Relaxed crystal structures

PtSc2S4 (R-3m), relaxed in r2SCAN+rVV10:
{"group": "R-3m", "cell": {"a": 3.758, "c": 34.616}, "sites": [["Pt", "3a", 0, 0, 0], ["Sc", "6c", 0, 0, 0.0874], ["S", "6c", "1/3", "-1/3", 0.2955], ["S", "6c", "1/3", "-1/3", 0.4548]]}

PtSc2S4 (P-1), relaxed in r2SCAN+rVV10:
{"group": "P-1", "cell": {"a": 3.85, "b": 6.367, "c": 6.501, "alpha": 115.82, "beta": 96.53, "gamma": 84.74}, "sites": [["Pt", "1a", 0, 0, 0], ["Sc", "2i", 0.2408, 0.2515, 0.5305], ["S", "2i", 0.195, 0.8177, 0.2396], ["S", "2i", 0.7045, 0.3029, 0.2894]]}

PtSc2S4 (Cmmm), relaxed in r2SCAN+rVV10:
{"group": "Cmmm", "cell": {"a": 7.158, "b": 10.445, "c": 3.565}, "sites": [["Pt", "2a", 0, 0, 0], ["Sc", "4f", 0.25, 0.25, 0.5], ["S", "4i", 0, 0.3031, 0], ["S", "4h", 0.2145, 0, 0.5]]}

PtSc2S4 (Immm), relaxed in r2SCAN+rVV10:
{"group": "Immm", "cell": {"a": 3.597, "b": 3.65, "c": 21.463}, "sites": [["Pt", "2a", 0, 0, 0], ["Sc", "4j", 0.5, 0, 0.1803], ["S", "4j", 0.5, 0, 0.0677], ["S", "4j", 0.5, 0, 0.3069]]}

PtSc2S4 (P4/ncc), relaxed in r2SCAN+rVV10:
{"group": "P4/ncc", "origin": 2, "cell": {"a": 9.001, "c": 6.861}, "sites": [["Pt", "4c", 0.25, 0.25, 0.0629], ["Sc", "8f", 0.9427, 0.0573, 0.25], ["S", "16g", -0.0029, 0.3128, 0.0747]]}

PtSc2S4 (P-1), relaxed in r2SCAN+rVV10:
{"group": "P-1", "cell": {"a": 3.634, "b": 6.229, "c": 69.052, "alpha": 87.76, "beta": 90.32, "gamma": 89.92}, "sites": [["Pt", "1a", 0, 0, 0], ["Pt", "2i", 0.5027, 0.4898, 0.0246], ["Pt", "2i", 0.0053, 0.9799, 0.0492], ["Pt", "2i", 0.5089, 0.4704, 0.0738], ["Pt", "2i", 0.0151, 0.9622, 0.0981], ["Pt", "2i", 0.5006, 0.4571, 0.123], ["Sc", "2i", 0.7131, 0.3693, 0.168], ["Sc", "2i", 0.2079, 0.8702, 0.1665], ["Sc", "2i", 0.719, 0.6992, 0.2142], ["Sc", "2i", 0.2236, 0.5002, 0.2536], ["Sc", "2i", 0.7286, 0.3204, 0.3011], ["Sc", "2i", 0.2283, 0.8316, 0.2998], ["Sc", "2i", 0.7333, 0.6517, 0.3473], ["Sc", "2i", 0.2379, 0.4497, 0.3867], ["Sc", "2i", 0.743, 0.2697, 0.4341], ["Sc", "2i", 0.2427, 0.781, 0.4328], ["Sc", "2i", 0.7477, 0.601, 0.4803], ["S", "2i", 0.4995, 0.2439, 0], ["S", "2i", 0.5042, 0.2238, 0.0493], ["S", "2i", 0.5064, 0.736, 0.0491], ["S", "2i", 0.5029, 0.2074, 0.0988], ["S", "2i", 0.5242, 0.7171, 0.0982], ["S", "2i", 0.2271, 0.2197, 0.1464], ["S", "2i", 0.6854, 0.7087, 0.1457], ["S", "2i", 0.2154, 0.5333, 0.1896], ["S", "2i", 0.7109, 0.0203, 0.1877], ["S", "2i", 0.2207, 0.8436, 0.2337], ["S", "2i", 0.7218, 0.3559, 0.2341], ["S", "2i", 0.2266, 0.1758, 0.2797], ["S", "2i", 0.7261, 0.6611, 0.2785], ["S", "2i", 0.2308, 0.4911, 0.3224], ["S", "2i", 0.7303, 0.9763, 0.3212], ["S", "2i", 0.2351, 0.7944, 0.3669], ["S", "2i", 0.7362, 0.3071, 0.367], ["S", "2i", 0.2409, 0.1251, 0.4127], ["S", "2i", 0.7404, 0.6103, 0.4115], ["S", "2i", 0.2452, 0.4404, 0.4554], ["S", "2i", 0.7447, 0.9256, 0.4543], ["S", "2i", 0.2495, 0.7436, 0.4999]]}

Sc2S3 (P21/m), relaxed in r2SCAN+rVV10:
{"group": "P2_1/m", "cell": {"a": 6.4, "b": 3.706, "c": 9.06, "beta": 89.44}, "sites": [["Sc", "2e", 0.4052, 0.25, 0.1483], ["Sc", "2e", 0.244, 0.75, 0.5081], ["S", "2e", 0.7365, 0.25, -0.0008], ["S", "2e", 0.0962, 0.25, 0.3466], ["S", "2e", 0.5722, 0.75, 0.3361]]}

PtSc2S4 (C2/c), relaxed in r2SCAN+rVV10:
{"group": "C2/c", "cell": {"a": 9.347, "b": 8.925, "c": 6.943, "beta": 104.84}, "sites": [["Pt", "4a", 0, 0, 0], ["Sc", "8f", 0.2994, 0.8045, 0.2647], ["S", "8f", 0.2529, 0.0615, 0.0743], ["S", "8f", 0.9401, 0.256, 0.9969]]}

PtSc2S4 (P21/c), relaxed in r2SCAN+rVV10:
{"group": "P2_1/c", "cell": {"a": 3.56, "b": 10.356, "c": 6.953, "beta": 94.76}, "sites": [["Pt", "2a", 0, 0, 0], ["Sc", "4e", 0.2489, 0.3446, 0.1588], ["S", "4e", 0.2503, 0.0221, 0.3192], ["S", "4e", 0.7806, 0.2112, 0.941]]}

PtSc2S4 (P-1), relaxed in r2SCAN+rVV10:
{"group": "P-1", "cell": {"a": 3.659, "b": 6.238, "c": 18.829, "alpha": 82.25, "beta": 91.35, "gamma": 89.87}, "sites": [["Pt", "1a", 0, 0, 0], ["Pt", "2i", 0.493, 0.4723, 0.0906], ["Sc", "2i", 0.7187, 0.3387, 0.2568], ["Sc", "2i", 0.2137, 0.8408, 0.2508], ["Sc", "2i", 0.7409, 0.6196, 0.427], ["S", "2i", 0.4777, 0.2456, 0.0024], ["S", "2i", 0.225, 0.2128, 0.1775], ["S", "2i", 0.6833, 0.7016, 0.1742], ["S", "2i", 0.2286, 0.4794, 0.3364], ["S", "2i", 0.7237, 0.9676, 0.3288], ["S", "2i", 0.2489, 0.7437, 0.4984]]}

PtSc2S4 (P-1), relaxed in r2SCAN+rVV10:
{"group": "P-1", "cell": {"a": 3.623, "b": 6.586, "c": 24.592, "alpha": 90.6, "beta": 91.88, "gamma": 104.13}, "sites": [["Pt", "2i", 0.0183, 0.3901, 0.0561], ["Pt", "2i", 0.4758, 0.1099, 0.9351], ["Sc", "2i", 0.011, 0.0868, 0.3772], ["Sc", "2i", 0.2256, 0.2662, 0.8092], ["Sc", "2i", 0.2345, 0.4414, 0.5653], ["Sc", "2i", 0.4561, 0.794, 0.7542], ["S", "2i", 0.0653, 0.0458, 0.7225], ["S", "2i", 0.1567, 0.4705, 0.2205], ["S", "2i", 0.1555, 0.306, 0.4658], ["S", "2i", 0.383, 0.9778, 0.1559], ["S", "2i", 0.3798, 0.6618, 0.6539], ["S", "2i", 0.388, 0.8219, 0.4056], ["S", "2i", 0.3923, 0.4295, 0.9051], ["S", "2i", 0.4336, 0.1929, 0.0249]]}

PtSc2S4 (P-1), relaxed in r2SCAN+rVV10:
{"group": "P-1", "cell": {"a": 3.62, "b": 6.578, "c": 61.82, "alpha": 88.46, "beta": 90.46, "gamma": 104.29}, "sites": [["Pt", "1c", 0, 0.5, 0], ["Pt", "1d", 0.5, 0, 0], ["Pt", "2i", 0.06, 0.2483, 0.0514], ["Pt", "2i", 0.5513, 0.7474, 0.0505], ["Pt", "2i", 0.0959, 0.0057, 0.099], ["Pt", "2i", 0.5913, 0.5027, 0.1016], ["Sc", "2i", 0.8253, 0.3274, 0.152], ["Sc", "2i", 0.58, 0.79, 0.1739], ["Sc", "2i", 1.015, 0.6482, 0.2262], ["Sc", "2i", 0.7549, 0.1099, 0.2492], ["Sc", "2i", 0.1912, 0.9688, 0.3009], ["Sc", "2i", 0.9314, 0.4313, 0.3242], ["Sc", "2i", 0.3666, 0.2888, 0.3759], ["Sc", "2i", 0.1069, 0.7514, 0.3992], ["Sc", "2i", 0.5421, 0.6087, 0.4509], ["Sc", "2i", 0.2824, 0.0714, 0.4742], ["S", "2i", 0.5791, 0.683, 0.014], ["S", "2i", 0.4823, 0.0675, 0.0366], ["S", "2i", 0.6371, 0.434, 0.0655], ["S", "2i", 0.5168, 0.8158, 0.0865], ["S", "2i", 0.6774, 0.1815, 0.114], ["S", "2i", 0.4431, 0.5775, 0.138], ["S", "2i", 0.1996, 0.0589, 0.1639], ["S", "2i", 0.962, 0.5322, 0.1865], ["S", "2i", 0.6328, 0.9054, 0.2138], ["S", "2i", 0.3847, 0.3782, 0.2375], ["S", "2i", 0.1361, 0.851, 0.2615], ["S", "2i", 0.8102, 0.2278, 0.2887], ["S", "2i", 0.5612, 0.7001, 0.3126], ["S", "2i", 0.3122, 0.1721, 0.3363], ["S", "2i", 0.9858, 0.548, 0.3637], ["S", "2i", 0.7368, 0.0201, 0.3875], ["S", "2i", 0.4877, 0.4921, 0.4113], ["S", "2i", 0.1613, 0.868, 0.4387], ["S", "2i", 0.9123, 0.34, 0.4625], ["S", "2i", 0.6632, 0.812, 0.4863]]}
